Relaxed structures: F-43m BeTe(111)B on I-42d CaGeN2(110)

8 cells of BeTe(111)B on 4 of CaGeN2(110), with [10-1] along [1-10]; the film is strained by +2.2% and −3.7% in the plane and +0.4% along its normal. The learned potential PET-MAD placed the film on the substrate, for up to three pairs of terminations. DFT then relaxed up to 6 Å on each side of the interface, with the rest of the substrate held and the rest of the film rigid, and the same atoms of each slab alone.

The interface (56 Be, 40 Ca, 40 Ge, 80 N and 56 Te atoms), relaxed in r2SCAN+rVV10:
272
Lattice="-5.6585 5.2024 0 -9.5659 -10.4047 0 0 0 53.76" pbc="T T F"
N -10.777 -5.267 6.675
N -5.556 -5.267 6.675
N -5.994 -0.065 6.675
N -0.773 -0.065 6.675
Ca -9.908 -7.963 6.8
Ca -10.345 -2.761 6.8
Ca -5.125 -2.761 6.8
Ca -5.562 2.442 6.8
Ge -12.389 -5.051 7.31
Ge -7.168 -5.051 7.31
Ge -7.606 0.151 7.31
Ge -2.385 0.151 7.31
N -13.363 -3.506 7.405
N -8.142 -3.506 7.405
N -8.579 1.696 7.405
N -3.359 1.696 7.405
N -12.951 -6.071 8.706
N -7.731 -6.071 8.706
N -8.168 -0.868 8.706
N -2.948 -0.868 8.706
Ca -15.095 -5.144 8.901
Ca -9.875 -5.144 8.901
Ca -10.312 0.058 8.901
Ca -5.092 0.058 8.901
Ge -7.186 -7.811 8.963
Ge -7.623 -2.608 8.963
Ge -2.403 -2.608 8.963
Ge -2.841 2.594 8.963
N -10.609 -8.238 9.199
N -11.047 -3.035 9.199
N -5.826 -3.035 9.199
N -6.264 2.167 9.199
N -8.003 -8.264 10.563
N -8.441 -3.062 10.563
N -3.22 -3.062 10.563
N -3.658 2.141 10.563
Ge -9.786 -7.796 10.834
Ge -10.224 -2.594 10.834
Ge -5.003 -2.594 10.834
Ge -5.441 2.609 10.834
Ca -12.56 -5.18 10.887
Ca -7.34 -5.18 10.887
Ca -7.778 0.023 10.887
Ca -2.557 0.023 10.887
N -10.367 -6.057 11.146
N -10.805 -0.855 11.146
N -5.584 -0.855 11.146
N -6.022 4.347 11.146
N -10.159 -8.66 12.456
N -10.596 -3.457 12.456
N -5.376 -3.457 12.456
N -5.814 1.745 12.456
Ca -7.174 -7.804 12.761
Ge -10.004 -5.202 12.761
Ge -4.783 -5.202 12.761
Ca -7.612 -2.601 12.761
Ca -2.391 -2.601 12.761
Ge -5.221 0 12.761
Ge 0 0 12.761
Ca -2.829 2.601 12.761
N -13.436 -5.647 13.065
N -8.215 -5.647 13.065
N -8.653 -0.444 13.065
N -3.432 -0.444 13.065
N -10.825 -5.647 14.378
N -5.605 -5.647 14.378
N -6.043 -0.444 14.378
N -0.822 -0.444 14.378
Ca -9.785 -7.803 14.682
Ge -12.614 -5.202 14.682
Ge -7.393 -5.202 14.682
Ca -10.223 -2.601 14.682
Ca -5.002 -2.601 14.682
Ge -7.831 0 14.682
Ge -2.61 0 14.682
Ca -5.44 2.601 14.682
N -13.207 -3.457 14.987
N -7.986 -3.457 14.987
N -8.424 1.745 14.987
N -3.203 1.745 14.987
N -12.988 -6.059 16.3
N -7.767 -6.059 16.3
N -8.205 -0.856 16.3
N -2.984 -0.856 16.3
Ge -7.174 -7.804 16.604
Ca -10.004 -5.202 16.604
Ca -4.783 -5.202 16.604
Ge -7.612 -2.601 16.604
Ge -2.391 -2.601 16.604
Ca -5.221 0 16.604
Ca 0 0 16.604
Ge -2.829 2.601 16.604
N -10.607 -8.248 16.908
N -11.044 -3.045 16.908
N -5.824 -3.045 16.908
N -6.261 2.157 16.908
N -7.996 -8.248 18.221
N -8.434 -3.046 18.221
N -3.213 -3.046 18.221
N -3.651 2.157 18.221
Ge -9.785 -7.803 18.526
Ca -12.614 -5.202 18.526
Ca -7.393 -5.202 18.526
Ge -10.223 -2.601 18.526
Ge -5.002 -2.601 18.526
Ca -7.831 0 18.526
Ca -2.61 0 18.526
Ge -5.44 2.601 18.526
N -10.377 -6.059 18.83
N -10.815 -0.856 18.83
N -5.595 -0.856 18.83
N -6.032 4.346 18.83
N -10.149 -8.668 20.127
N -10.63 -3.469 20.099
N -5.872 1.734 20.117
N -5.29 -3.436 20.191
Ge -10.022 -5.184 20.429
Ca -7.46 -2.562 20.404
Ca -12.759 -2.528 20.38
Ca -2.395 -2.55 20.44
Ca -2.788 2.514 20.421
Ge -4.806 -5.208 20.478
Ge -5.226 0.022 20.454
Ge -0.022 -0.003 20.456
N -13.488 -5.797 20.745
N -8.244 -5.65 20.727
N -3.407 -0.285 20.72
N -8.701 -0.551 20.773
N -10.811 -5.587 22.05
N -5.7 -5.731 22.079
N -6.024 -0.446 22.076
N -0.842 -0.43 22.084
Ca -10.002 -2.513 22.232
Ca -9.694 -7.67 22.296
Ge -12.596 -5.25 22.274
Ge -7.806 -0.042 22.339
Ca -5.236 2.736 22.264
Ge -7.473 -5.228 22.353
Ge -2.622 0.026 22.39
N -13.203 -3.513 22.5
Ca -4.874 -2.489 22.532
N -7.903 -3.476 22.596
N -8.437 1.663 22.62
N -3.113 1.771 22.776
Ge -12.509 -2.471 23.789
N -3.224 -0.985 23.828
N -8.028 -6.259 23.912
N -8.223 -0.919 23.929
Ge -7.767 2.764 23.914
N -12.91 -5.985 23.976
Ge -7.467 -2.541 24.08
Ge -12.14 -7.646 24.226
N -10.892 -2.616 24.386
N -6.094 2.586 24.375
N -10.38 -7.774 24.484
Ca -10.391 -0.227 24.474
Ca -5.594 5.002 24.497
N -5.841 -3.036 24.626
Ca -5.264 0.264 24.61
Ca -10.755 -4.887 24.714
Be -9.118 -6.995 24.947
Be -5.837 -3.026 26.175
Te -3.504 2.438 27.163
Te -8.318 -2.711 27.266
Te -7.366 1.137 27.272
Te -9.256 -6.627 27.396
Te -12.163 -4.04 27.399
Te -0.719 -0.155 27.447
Te -5.459 -5.279 27.491
Te -4.481 -1.431 27.463
Be -10.884 -8.366 28.194
Be -13.695 -5.779 28.209
Be -9.902 -4.427 28.221
Be -2.2 -1.916 28.245
Be -8.823 -0.496 28.247
Be -5.164 0.803 28.186
Be -7.044 -7.048 28.255
Be -6.122 -3.091 28.406
Te -5.071 0.795 30.64
Te -10.844 -8.316 30.651
Te -7.027 -7.023 30.682
Te -13.659 -5.748 30.663
Te -9.85 -4.418 30.657
Te -2.249 -1.837 30.682
Te -8.875 -0.533 30.679
Te -6.069 -3.12 30.753
Be -8.595 -8.729 31.498
Be -11.425 -6.128 31.498
Be -7.619 -4.827 31.498
Be -3.812 -3.527 31.498
Be -10.448 -2.226 31.498
Be -6.642 -0.925 31.498
Be -2.836 0.375 31.498
Be -5.665 2.976 31.498
Te -8.615 -8.751 33.943
Te -11.444 -6.15 33.943
Te -7.638 -4.849 33.943
Te -3.832 -3.549 33.943
Te -10.468 -2.248 33.943
Te -6.661 -0.947 33.943
Te -2.855 0.353 33.943
Te -5.685 2.954 33.943
Be -9.213 -6.561 34.77
Be -5.407 -5.261 34.77
Be -12.042 -3.96 34.77
Be -8.236 -2.66 34.77
Be -4.43 -1.359 34.77
Be -0.624 -0.058 34.77
Be -7.259 1.242 34.77
Be -3.453 2.543 34.77
Te -9.232 -6.583 37.214
Te -5.426 -5.283 37.214
Te -12.062 -3.982 37.214
Te -8.256 -2.681 37.214
Te -4.45 -1.381 37.214
Te -0.643 -0.08 37.214
Te -7.279 1.22 37.214
Te -3.473 2.521 37.214
Be -10.807 -8.296 38.042
Be -7.001 -6.995 38.042
Be -13.636 -5.694 38.042
Be -9.83 -4.394 38.042
Be -6.024 -3.093 38.042
Be -2.218 -1.793 38.042
Be -8.854 -0.492 38.042
Be -5.047 0.809 38.042
Te -10.827 -8.317 40.486
Te -7.021 -7.017 40.486
Te -13.656 -5.716 40.486
Te -9.85 -4.416 40.486
Te -6.044 -3.115 40.486
Te -2.238 -1.814 40.486
Te -8.873 -0.514 40.486
Te -5.067 0.787 40.486
Be -8.595 -8.729 41.313
Be -11.425 -6.128 41.313
Be -7.619 -4.827 41.313
Be -3.812 -3.527 41.313
Be -10.448 -2.226 41.313
Be -6.642 -0.925 41.313
Be -2.836 0.375 41.313
Be -5.665 2.976 41.313
Te -8.572 -8.697 43.736
Te -11.405 -6.102 43.748
Te -7.596 -4.812 43.74
Te -3.793 -3.501 43.748
Te -10.438 -2.198 43.739
Te -6.618 -0.894 43.736
Te -2.826 0.403 43.739
Te -5.642 2.992 43.74
Be -8.191 -2.604 44.506
Be -0.579 -0.003 44.506
Be -9.171 -6.507 44.612
Be -5.36 -5.204 44.607
Be -11.999 -3.907 44.611
Be -4.387 -1.306 44.611
Be -7.217 1.296 44.612
Be -3.407 2.6 44.607
Te -8.168 -2.577 47.001
Te -0.556 0.024 47.001
Be -10.761 -8.062 47.115
Te -9.015 -6.533 47.063
Be -13.418 -5.617 47.116
Te -5.439 -5.285 47.071
Be -9.827 -4.376 47.12
Te -12.042 -3.748 47.063
Be -5.805 -3.016 47.116
Be -2.215 -1.775 47.12
Te -4.43 -1.147 47.063
Be -8.808 -0.259 47.115
Te -7.062 1.271 47.063
Te -3.485 2.518 47.071

The strained slab of F-43m BeTe(111)B alone (56 Be and 56 Te atoms), relaxed in r2SCAN+rVV10:
112
Lattice="-5.6585 5.2024 0 -9.5659 -10.4047 0 0 0 33.6" pbc="T T F"
Te -9.286 -6.643 6.851
Te -5.495 -5.281 6.861
Te -12.107 -4.033 6.884
Te -8.245 -2.753 6.861
Te -4.494 -1.433 6.881
Te -0.633 -0.151 6.857
Te -7.33 1.162 6.85
Te -3.542 2.523 6.858
Be -10.52 -2.308 7.302
Be -2.908 0.294 7.299
Be -10.788 -8.278 7.833
Be -8.832 -0.473 7.833
Be -7.165 -7.024 7.862
Be -9.843 -4.562 7.863
Be -2.23 -1.96 7.862
Be -5.21 0.779 7.862
Be -13.678 -5.742 7.987
Be -6.064 -3.141 7.987
Te -10.826 -8.32 10.294
Te -7.025 -7.018 10.307
Te -9.847 -4.424 10.307
Te -2.235 -1.823 10.307
Te -8.872 -0.517 10.294
Te -5.071 0.785 10.307
Te -13.656 -5.721 10.354
Te -6.044 -3.12 10.354
Be -8.586 -8.724 11.139
Be -11.415 -6.122 11.139
Be -7.609 -4.822 11.139
Be -3.803 -3.521 11.139
Be -10.438 -2.221 11.139
Be -6.632 -0.92 11.139
Be -2.826 0.381 11.139
Be -5.655 2.982 11.139
Te -8.606 -8.745 13.583
Te -11.435 -6.144 13.583
Te -7.629 -4.844 13.583
Te -3.823 -3.543 13.583
Te -10.458 -2.242 13.583
Te -6.652 -0.942 13.583
Te -2.846 0.359 13.583
Te -5.675 2.96 13.583
Be -9.203 -6.556 14.411
Be -5.397 -5.255 14.411
Be -12.033 -3.955 14.411
Be -8.226 -2.654 14.411
Be -4.42 -1.354 14.411
Be -0.614 -0.053 14.411
Be -7.25 1.248 14.411
Be -3.444 2.548 14.411
Te -9.223 -6.578 16.855
Te -5.417 -5.277 16.855
Te -12.052 -3.976 16.855
Te -8.246 -2.676 16.855
Te -4.44 -1.375 16.855
Te -0.634 -0.075 16.855
Te -7.269 1.226 16.855
Te -3.463 2.526 16.855
Be -10.798 -8.29 17.682
Be -6.992 -6.989 17.682
Be -13.627 -5.689 17.682
Be -9.821 -4.388 17.682
Be -6.015 -3.088 17.682
Be -2.209 -1.787 17.682
Be -8.844 -0.486 17.682
Be -5.038 0.814 17.682
Te -10.817 -8.312 20.127
Te -7.011 -7.011 20.127
Te -13.647 -5.711 20.127
Te -9.841 -4.41 20.127
Te -6.034 -3.109 20.127
Te -2.228 -1.809 20.127
Te -8.864 -0.508 20.127
Te -5.058 0.792 20.127
Be -8.586 -8.724 20.954
Be -11.415 -6.122 20.954
Be -7.609 -4.822 20.954
Be -3.803 -3.521 20.954
Be -10.438 -2.221 20.954
Be -6.632 -0.92 20.954
Be -2.826 0.381 20.954
Be -5.655 2.982 20.954
Te -8.562 -8.692 23.377
Te -11.395 -6.096 23.389
Te -7.587 -4.806 23.38
Te -3.783 -3.495 23.389
Te -10.429 -2.193 23.38
Te -6.608 -0.888 23.377
Te -2.817 0.409 23.38
Te -5.633 2.998 23.38
Be -8.181 -2.599 24.146
Be -0.569 0.002 24.146
Be -5.351 -5.198 24.248
Be -3.397 2.605 24.248
Be -9.161 -6.502 24.252
Be -11.99 -3.902 24.252
Be -4.377 -1.301 24.252
Be -7.208 1.302 24.252
Te -8.159 -2.571 26.642
Te -0.547 0.03 26.642
Te -9.006 -6.527 26.704
Te -5.429 -5.28 26.712
Te -12.033 -3.742 26.704
Te -4.42 -1.141 26.704
Te -7.052 1.276 26.704
Te -3.476 2.524 26.712
Be -10.752 -8.057 26.756
Be -13.408 -5.612 26.757
Be -9.817 -4.37 26.76
Be -5.796 -3.011 26.757
Be -2.205 -1.769 26.76
Be -8.798 -0.253 26.756

The interface (56 Be, 40 Ca, 40 Ge, 80 N and 56 Te atoms), relaxed in r2SCAN+rVV10:
272
Lattice="-5.6585 5.2024 0 -9.5659 -10.4047 0 0 0 57.6" pbc="T T F"
N -10.777 -5.267 6.828
N -5.556 -5.267 6.828
N -5.994 -0.065 6.828
N -0.773 -0.065 6.828
Ca -9.908 -7.963 6.954
Ca -10.345 -2.761 6.954
Ca -5.125 -2.761 6.954
Ca -5.562 2.442 6.954
Ge -12.389 -5.051 7.463
Ge -7.168 -5.051 7.463
Ge -7.606 0.151 7.463
Ge -2.385 0.151 7.463
N -13.363 -3.506 7.558
N -8.142 -3.506 7.558
N -8.579 1.696 7.558
N -3.359 1.696 7.558
N -12.951 -6.071 8.859
N -7.731 -6.071 8.859
N -8.168 -0.868 8.859
N -2.948 -0.868 8.859
Ge -7.186 -7.811 9.116
Ca -15.095 -5.144 9.055
Ca -9.875 -5.144 9.055
Ge -7.623 -2.608 9.116
Ge -2.403 -2.608 9.116
Ca -10.312 0.058 9.055
Ca -5.092 0.058 9.055
Ge -2.841 2.594 9.116
N -10.609 -8.238 9.352
N -11.047 -3.035 9.352
N -5.826 -3.035 9.352
N -6.264 2.167 9.352
N -8.003 -8.264 10.716
N -8.441 -3.062 10.716
N -3.22 -3.062 10.716
N -3.658 2.141 10.716
Ge -9.786 -7.796 10.987
Ca -12.56 -5.18 11.04
Ca -7.34 -5.18 11.04
Ge -10.224 -2.594 10.987
Ge -5.003 -2.594 10.987
Ca -7.778 0.023 11.04
Ca -2.557 0.023 11.04
Ge -5.441 2.609 10.987
N -10.367 -6.057 11.299
N -10.805 -0.855 11.299
N -5.584 -0.855 11.299
N -6.022 4.347 11.299
N -10.159 -8.66 12.61
N -10.596 -3.457 12.61
N -5.376 -3.457 12.61
N -5.814 1.745 12.61
Ca -7.174 -7.804 12.914
Ge -10.004 -5.202 12.914
Ge -4.783 -5.202 12.914
Ca -7.612 -2.601 12.914
Ca -2.391 -2.601 12.914
Ge -5.221 0 12.914
Ge 0 0 12.914
Ca -2.829 2.601 12.914
N -13.436 -5.647 13.218
N -8.215 -5.647 13.218
N -8.653 -0.444 13.218
N -3.432 -0.444 13.218
N -10.825 -5.647 14.531
N -5.605 -5.647 14.531
N -6.043 -0.444 14.531
N -0.822 -0.444 14.531
Ca -9.785 -7.803 14.835
Ge -12.614 -5.202 14.835
Ge -7.393 -5.202 14.835
Ca -10.223 -2.601 14.835
Ca -5.002 -2.601 14.835
Ge -7.831 0 14.835
Ge -2.61 0 14.835
Ca -5.44 2.601 14.835
N -13.207 -3.457 15.14
N -7.986 -3.457 15.14
N -8.424 1.745 15.14
N -3.203 1.745 15.14
N -12.988 -6.059 16.453
N -7.767 -6.059 16.453
N -8.205 -0.856 16.453
N -2.984 -0.856 16.453
Ge -7.174 -7.804 16.757
Ca -10.004 -5.202 16.757
Ca -4.783 -5.202 16.757
Ge -7.612 -2.601 16.757
Ge -2.391 -2.601 16.757
Ca -5.221 0 16.757
Ca 0 0 16.757
Ge -2.829 2.601 16.757
N -10.607 -8.248 17.061
N -11.044 -3.045 17.061
N -5.824 -3.045 17.061
N -6.261 2.157 17.061
N -7.996 -8.248 18.375
N -8.434 -3.046 18.375
N -3.213 -3.046 18.375
N -3.651 2.157 18.375
Ge -9.785 -7.803 18.679
Ca -12.614 -5.202 18.679
Ca -7.393 -5.202 18.679
Ge -10.223 -2.601 18.679
Ge -5.002 -2.601 18.679
Ca -7.831 0 18.679
Ca -2.61 0 18.679
Ge -5.44 2.601 18.679
N -10.377 -6.059 18.983
N -10.815 -0.856 18.983
N -5.595 -0.856 18.983
N -6.032 4.346 18.983
N -10.145 -8.661 20.3
N -10.586 -3.457 20.295
N -5.375 -3.461 20.291
N -5.79 1.751 20.3
Ca -7.568 -2.583 20.548
Ge -9.565 -10.403 20.61
Ca -12.332 -7.774 20.552
Ge -10.01 -5.198 20.61
Ge -4.787 -5.199 20.605
Ca -12.783 -2.589 20.552
Ge -5.22 0.011 20.604
Ca -7.97 2.635 20.554
N -8.231 -5.681 20.873
N -13.433 -5.648 20.875
N -8.661 -0.468 20.877
N -3.438 -0.464 20.885
N -5.619 -5.646 22.23
N -0.819 -0.459 22.239
N -6.036 -0.409 22.244
N -10.824 -5.621 22.255
Ca -9.656 -7.731 22.548
Ge -12.626 -5.208 22.489
Ge -7.415 -5.215 22.472
Ca -10.114 -2.548 22.538
Ca -4.854 -2.499 22.498
Ge -7.839 -0.009 22.48
Ge -2.61 -0.008 22.488
Ca -5.294 2.634 22.558
N -13.151 -3.456 22.745
N -7.981 -3.48 22.717
N -8.401 1.728 22.729
N -3.111 1.746 22.738
N -13.162 -6.119 24.031
N -7.927 -6.098 24.043
N -8.335 -0.908 24.047
N -3.13 -0.905 24.048
Ge -7.383 -2.474 24.103
Ge -12.605 -2.433 24.142
Ge -7.828 2.735 24.131
Ge -12.154 -7.642 24.154
Ca -10.118 -5.343 24.643
Ca -4.891 -5.271 24.562
Ca -5.362 -0.184 24.645
Ca -5.778 5.029 24.627
N -5.751 -2.732 24.676
N -10.529 -7.83 24.781
N -10.986 -2.672 24.774
N -6.216 2.464 24.756
Te -12.215 -4.232 27.643
Te -8.479 -2.906 27.6
Te -3.655 2.219 27.639
Te -5.581 -5.582 27.721
Te -4.569 -1.584 27.72
Te -0.873 -0.289 27.773
Be -10.657 -2.564 28.644
Be -12.181 -6.348 28.716
Be -4.546 -3.714 28.745
Be -6.717 -1.759 28.714
Be -3.082 0.115 28.721
Be -7.451 -4.654 28.755
Be -14.293 -4.334 28.763
Be -5.521 3.053 28.752
Te -8.803 -9.021 31.099
Te -11.621 -6.453 31.067
Te -7.844 -5.144 31.077
Te -4.007 -3.84 31.085
Te -10.66 -2.545 31.076
Te -6.873 -1.225 31.066
Te -3.051 0.077 31.125
Te -5.893 2.652 31.091
Be -11.056 -8.647 31.914
Be -7.212 -7.335 31.904
Be -13.867 -6.037 31.916
Be -10.081 -4.719 31.901
Be -6.264 -3.428 31.915
Be -2.466 -2.109 31.91
Be -9.114 -0.855 31.902
Be -5.278 0.461 31.909
Te -11.058 -8.647 34.351
Te -7.252 -7.346 34.351
Te -13.887 -6.045 34.351
Te -10.081 -4.745 34.351
Te -6.275 -3.444 34.351
Te -2.469 -2.144 34.351
Te -9.104 -0.843 34.351
Te -5.298 0.458 34.351
Be -9.484 -6.934 35.178
Be -5.678 -5.633 35.178
Be -12.313 -4.333 35.178
Be -8.507 -3.032 35.178
Be -4.701 -1.732 35.178
Be -0.895 -0.431 35.178
Be -7.53 0.87 35.178
Be -3.724 2.17 35.178
Te -9.464 -6.912 37.623
Te -5.658 -5.612 37.623
Te -12.293 -4.311 37.623
Te -8.487 -3.011 37.623
Te -4.681 -1.71 37.623
Te -0.875 -0.41 37.623
Te -7.51 0.891 37.623
Te -3.704 2.192 37.623
Be -8.866 -9.102 38.45
Be -11.696 -6.5 38.45
Be -7.889 -5.2 38.45
Be -4.083 -3.899 38.45
Be -10.719 -2.599 38.45
Be -6.913 -1.298 38.45
Be -3.107 0.003 38.45
Be -5.936 2.604 38.45
Te -8.846 -9.08 40.894
Te -11.675 -6.479 40.894
Te -7.869 -5.178 40.894
Te -4.063 -3.878 40.894
Te -10.699 -2.577 40.894
Te -6.893 -1.277 40.894
Te -3.087 0.024 40.894
Te -5.916 2.625 40.894
Be -11.078 -8.668 41.722
Be -7.272 -7.367 41.722
Be -13.907 -6.067 41.722
Be -10.101 -4.766 41.722
Be -6.295 -3.466 41.722
Be -2.489 -2.165 41.722
Be -9.124 -0.865 41.722
Be -5.318 0.436 41.722
Te -11.058 -8.647 44.166
Te -7.252 -7.346 44.166
Te -13.887 -6.045 44.166
Te -10.081 -4.745 44.166
Te -6.275 -3.444 44.166
Te -2.469 -2.144 44.166
Te -9.104 -0.843 44.166
Te -5.298 0.458 44.166
Be -8.516 -3.04 44.938
Be -0.903 -0.439 44.938
Be -9.488 -6.943 44.963
Be -5.684 -5.638 44.951
Be -12.323 -4.337 44.967
Be -4.711 -1.735 44.967
Be -7.535 0.861 44.963
Be -3.73 2.165 44.951
Te -8.495 -3.017 47.414
Te -0.882 -0.416 47.414
Te -9.483 -7.024 47.466
Te -5.699 -5.655 47.537
Te -12.413 -4.333 47.474
Te -4.801 -1.732 47.474
Te -7.529 0.779 47.466
Te -3.745 2.149 47.537
Be -8.004 -5.241 47.729
Be -10.753 -2.716 47.727
Be -3.141 -0.115 47.727
Be -6.051 2.563 47.729
Be -11.708 -6.505 47.756
Be -4.096 -3.904 47.756
Be -8.95 -9.172 48.584
Be -6.997 -1.369 48.584
Te -9.133 -9.332 50.793
Te -7.179 -1.528 50.793

The strained slab of F-43m BeTe(111)B alone (56 Be and 56 Te atoms), relaxed in r2SCAN+rVV10:
112
Lattice="-5.6585 5.2024 0 -9.5659 -10.4047 0 0 0 38.4" pbc="T T F"
Te -5.549 -5.589 7.638
Te -8.447 -2.922 7.639
Te -0.835 -0.321 7.638
Te -3.595 2.215 7.638
Te -12.188 -4.223 7.656
Te -4.575 -1.621 7.655
Be -10.64 -2.538 8.649
Be -3.027 0.063 8.649
Be -12.129 -6.345 8.703
Be -7.421 -4.716 8.725
Be -14.307 -4.341 8.702
Be -4.517 -3.743 8.701
Be -6.694 -1.74 8.702
Be -5.468 3.088 8.725
Te -8.81 -9.039 11.055
Te -11.613 -6.463 11.055
Te -7.835 -5.165 11.053
Te -4.001 -3.861 11.055
Te -10.653 -2.553 11.071
Te -6.856 -1.236 11.054
Te -3.041 0.048 11.071
Te -5.882 2.638 11.053
Be -11.058 -8.672 11.882
Be -7.213 -7.356 11.878
Be -13.868 -6.049 11.886
Be -10.07 -4.73 11.878
Be -6.255 -3.447 11.886
Be -2.458 -2.129 11.878
Be -9.104 -0.868 11.881
Be -5.26 0.447 11.878
Te -11.054 -8.668 14.323
Te -7.248 -7.368 14.323
Te -13.883 -6.067 14.323
Te -10.077 -4.766 14.323
Te -6.271 -3.466 14.323
Te -2.465 -2.165 14.323
Te -9.1 -0.865 14.323
Te -5.294 0.436 14.323
Be -9.48 -6.956 15.151
Be -5.673 -5.655 15.151
Be -12.309 -4.354 15.151
Be -8.503 -3.054 15.151
Be -4.697 -1.753 15.151
Be -0.89 -0.453 15.151
Be -7.526 0.848 15.151
Be -3.72 2.149 15.151
Te -9.46 -6.934 17.595
Te -5.653 -5.634 17.595
Te -12.289 -4.333 17.595
Te -8.483 -3.032 17.595
Te -4.677 -1.732 17.595
Te -0.871 -0.431 17.595
Te -7.506 0.869 17.595
Te -3.7 2.17 17.595
Be -8.862 -9.123 18.422
Be -11.691 -6.522 18.422
Be -7.885 -5.221 18.422
Be -4.079 -3.921 18.422
Be -10.715 -2.62 18.422
Be -6.908 -1.32 18.422
Be -3.102 -0.019 18.422
Be -5.932 2.582 18.422
Te -8.842 -9.102 20.866
Te -11.671 -6.501 20.866
Te -7.865 -5.2 20.866
Te -4.059 -3.899 20.866
Te -10.695 -2.599 20.866
Te -6.888 -1.298 20.866
Te -3.082 0.002 20.866
Te -5.912 2.604 20.866
Be -11.074 -8.69 21.694
Be -7.268 -7.389 21.694
Be -13.903 -6.088 21.694
Be -10.097 -4.788 21.694
Be -6.291 -3.487 21.694
Be -2.485 -2.187 21.694
Be -9.12 -0.886 21.694
Be -5.314 0.414 21.694
Te -11.054 -8.668 24.138
Te -7.248 -7.368 24.138
Te -13.883 -6.067 24.138
Te -10.077 -4.766 24.138
Te -6.271 -3.466 24.138
Te -2.465 -2.165 24.138
Te -9.1 -0.865 24.138
Te -5.294 0.436 24.138
Be -9.484 -6.964 24.936
Be -5.68 -5.66 24.924
Be -12.319 -4.358 24.939
Be -8.511 -3.062 24.911
Be -4.707 -1.757 24.939
Be -0.899 -0.461 24.911
Be -7.531 0.839 24.936
Be -3.726 2.144 24.924
Te -9.479 -7.046 27.438
Te -12.409 -4.354 27.447
Te -8.49 -3.039 27.386
Te -4.796 -1.753 27.447
Te -0.878 -0.438 27.386
Te -7.525 0.758 27.438
Te -5.694 -5.676 27.509
Te -3.741 2.127 27.509
Be -11.704 -6.526 27.728
Be -8 -5.263 27.701
Be -4.092 -3.925 27.728
Be -10.749 -2.738 27.7
Be -3.136 -0.136 27.7
Be -6.047 2.541 27.701
Be -8.946 -9.194 28.556
Be -6.992 -1.39 28.556
Te -9.129 -9.353 30.765
Te -7.175 -1.55 30.765
